Relaxed surfaces of HfSnO4 (P2/c)

Miller indices refer to the conventional cell with roughly a = 4.8 Å, b = 5.7 Å, c = 5.2 Å, beta = 90.7°. A slab's termination, or an adsorbate's site, needn't be the most stable one. Unless it was free, the lattice is the bulk crystal's, which may come from another functional.

A (111) slab (6 Hf, 24 O and 6 Sn atoms), relaxed in RPBE:
36
Lattice="7.2962 0 0 3.3454 6.871 0 0 0 23.6664" pbc="T T F"
O 3.482 6.222 7.584
O 5.73 4.002 7.901
O 7.99 5.951 7.876
O 2.451 3.534 8.438
Sn 7.64 4.092 8.51
Hf 6.017 0.333 8.579
O 7.622 1.95 8.622
Hf 4.161 4.816 8.775
Sn 2.286 1.558 9.165
O 4.359 1.579 9.402
O 5.46 6.44 9.643
O 9.903 6.155 10.148
O 7.45 4.34 10.566
O 4.62 4.156 10.813
O 2.268 2.19 11.127
Sn 4.378 2.229 11.499
Hf 5.988 5.627 11.496
O 6.421 1.753 11.724
O 4.221 0.111 11.943
Hf 7.999 3.108 12.171
Sn 9.609 6.507 12.167
O 4.423 6.546 12.54
O 9.367 4.58 12.853
O 6.537 4.395 13.1
O 4.084 2.581 13.518
O 1.231 2.295 14.024
O 6.283 0.285 14.265
Sn 1.059 0.307 14.502
Hf 2.529 3.919 14.892
O 6.366 6.786 15.044
Hf 4.625 1.532 15.088
Sn 6.347 4.643 15.156
O 4.239 5.202 15.228
O 5.997 2.784 15.791
O 8.257 4.733 15.765
O 3.209 2.514 16.082

A (111) slab with H added as an adsorbate (1 H, 6 Hf, 24 O and 6 Sn atoms, net moment 1 μB), relaxed in RPBE with the first 23 atoms held:
37
Lattice="7.2962 0 0 3.3454 6.871 0 0 0 23.6664" pbc="T T F"
O 3.482 6.222 6.334
O 7.99 5.951 6.626
O 5.73 4.002 6.651
O 2.451 3.534 7.188
Hf 6.017 0.333 7.329
Sn 7.64 4.092 7.26
O 7.622 1.95 7.372
Hf 4.161 4.816 7.525
Sn 2.286 1.558 7.915
O 4.359 1.579 8.152
O 5.46 6.44 8.393
O 9.903 6.155 8.898
O 7.45 4.34 9.316
O 4.62 4.156 9.563
O 2.268 2.19 9.877
Sn 4.378 2.229 10.249
Hf 5.988 5.627 10.246
O 6.421 1.753 10.474
O 4.221 0.111 10.693
Hf 7.999 3.108 10.921
Sn 9.609 6.507 10.917
O 4.423 6.546 11.29
O 9.367 4.58 11.603
O 6.534 4.362 11.851
O 4.074 2.517 12.293
O 1.297 2.352 12.744
O 6.178 0.192 12.964
Sn 1.058 0.306 13.424
Hf 2.507 3.919 13.537
Hf 4.68 1.355 13.738
O 6.489 6.678 13.829
Sn 6.347 4.543 13.901
O 4.265 5.021 13.977
O 8.275 4.617 14.535
O 5.925 2.672 14.578
O 3.157 2.412 14.958
H 3.539 2.822 15.749

A (111) slab with H added as an adsorbate (1 H, 6 Hf, 24 O and 6 Sn atoms, net moment 1 μB), relaxed in RPBE with the first 23 atoms held:
37
Lattice="7.2962 0 0 3.3454 6.871 0 0 0 23.6664" pbc="T T F"
O 3.482 6.222 6.334
O 7.99 5.951 6.626
O 5.73 4.002 6.651
O 2.451 3.534 7.188
Hf 6.017 0.333 7.329
Sn 7.64 4.092 7.26
O 7.622 1.95 7.372
Hf 4.161 4.816 7.525
Sn 2.286 1.558 7.915
O 4.359 1.579 8.152
O 5.46 6.44 8.393
O 9.903 6.155 8.898
O 7.45 4.34 9.316
O 4.62 4.156 9.563
O 2.268 2.19 9.877
Sn 4.378 2.229 10.249
Hf 5.988 5.627 10.246
O 6.421 1.753 10.474
O 4.221 0.111 10.693
Hf 7.999 3.108 10.921
Sn 9.609 6.507 10.917
O 4.423 6.546 11.29
O 9.367 4.58 11.603
O 6.517 4.35 11.844
O 4.082 2.543 12.278
O 1.245 2.34 12.748
O 6.173 0.233 12.989
Sn 0.999 0.299 13.387
Hf 2.556 3.835 13.606
O 6.476 6.699 13.725
Hf 4.522 1.342 13.758
Sn 6.376 4.629 13.853
O 4.335 5.025 13.953
O 8.245 4.556 14.565
O 6.038 2.681 14.684
O 3.27 2.444 14.826
H 6.938 2.383 14.907
